Relaxed structures: Cs6OSe2

In Cs6OSe2 at 0.5 GPa, every Se atom was replaced by S or Te. Each began in the structure of Cs6OSe2, and the atoms and the lattice relaxed at 0.5 GPa within its symmetry.

Cs6OSe2 (P-3m1), at 0.5 GPa, relaxed in rev-vdW-DF2 (Quantum ESPRESSO):
{"group": "P-3m1", "cell": {"a": 7.873, "c": 6.096}, "sites": [["Cs", "6i", 0.1748, 0.3496, 0.7593], ["O", "1a", 0, 0, 0], ["Se", "2d", "1/3", "2/3", 0.2354]]}

Cs6OSe2 (P-3m1), at 0.5 GPa, relaxed in WC (SIESTA):
{"group": "P-3m1", "cell": {"a": 7.756, "c": 6.026}, "sites": [["Cs", "6i", 0.1755, 0.3509, 0.7612], ["O", "1a", 0, 0, 0], ["Se", "2d", "1/3", "2/3", 0.238]]}

Cs6OS2 (P-3m1), at 0.5 GPa, relaxed in HSE06 (VASP):
{"group": "P-3m1", "cell": {"a": 7.97, "c": 5.923}, "sites": [["Cs", "6i", 0.1771, 0.3542, 0.7619], ["O", "1a", 0, 0, 0], ["S", "2d", "1/3", "2/3", 0.2331]]}

Cs6OS2 (P-3m1), at 0.5 GPa, relaxed in PBEsol (GPAW):
{"group": "P-3m1", "cell": {"a": 7.805, "c": 5.835}, "sites": [["Cs", "6i", 0.1776, 0.3551, 0.7596], ["O", "1a", 0, 0, 0], ["S", "2d", "1/3", "2/3", 0.2305]]}

Cs6OS2 (P-3m1), at 0.5 GPa, relaxed in r2SCAN (VASP):
{"group": "P-3m1", "cell": {"a": 7.935, "c": 5.942}, "sites": [["Cs", "6i", 0.177, 0.3541, 0.7597], ["O", "1a", 0, 0, 0], ["S", "2d", "1/3", "2/3", 0.233]]}

Cs6OS2 (P-3m1), at 0.5 GPa, relaxed in WC (SIESTA):
{"group": "P-3m1", "cell": {"a": 7.695, "c": 5.806}, "sites": [["Cs", "6i", 0.1775, 0.355, 0.7588], ["O", "1a", 0, 0, 0], ["S", "2d", "1/3", "2/3", 0.2327]]}

Cs6OTe2 (P-3m1), at 0.5 GPa, relaxed in HSE06 (VASP):
{"group": "P-3m1", "cell": {"a": 8.181, "c": 6.535}, "sites": [["Cs", "6i", 0.171, 0.3421, 0.7699], ["O", "1a", 0, 0, 0], ["Te", "2d", "1/3", "2/3", 0.2495]]}

Cs6OTe2 (P-3m1), at 0.5 GPa, relaxed in PBEsol (GPAW):
{"group": "P-3m1", "cell": {"a": 8.013, "c": 6.413}, "sites": [["Cs", "6i", 0.172, 0.3439, 0.7674], ["O", "1a", 0, 0, 0], ["Te", "2d", "1/3", "2/3", 0.2469]]}

Cs6OTe2 (P-3m1), at 0.5 GPa, relaxed in r2SCAN (VASP):
{"group": "P-3m1", "cell": {"a": 8.163, "c": 6.529}, "sites": [["Cs", "6i", 0.1713, 0.3426, 0.7676], ["O", "1a", 0, 0, 0], ["Te", "2d", "1/3", "2/3", 0.2487]]}

Cs6OTe2 (P-3m1), at 0.5 GPa, relaxed in rev-vdW-DF2 (Quantum ESPRESSO):
{"group": "P-3m1", "cell": {"a": 8.05, "c": 6.429}, "sites": [["Cs", "6i", 0.1713, 0.3425, 0.7642], ["O", "1a", 0, 0, 0], ["Te", "2d", "1/3", "2/3", 0.2447]]}
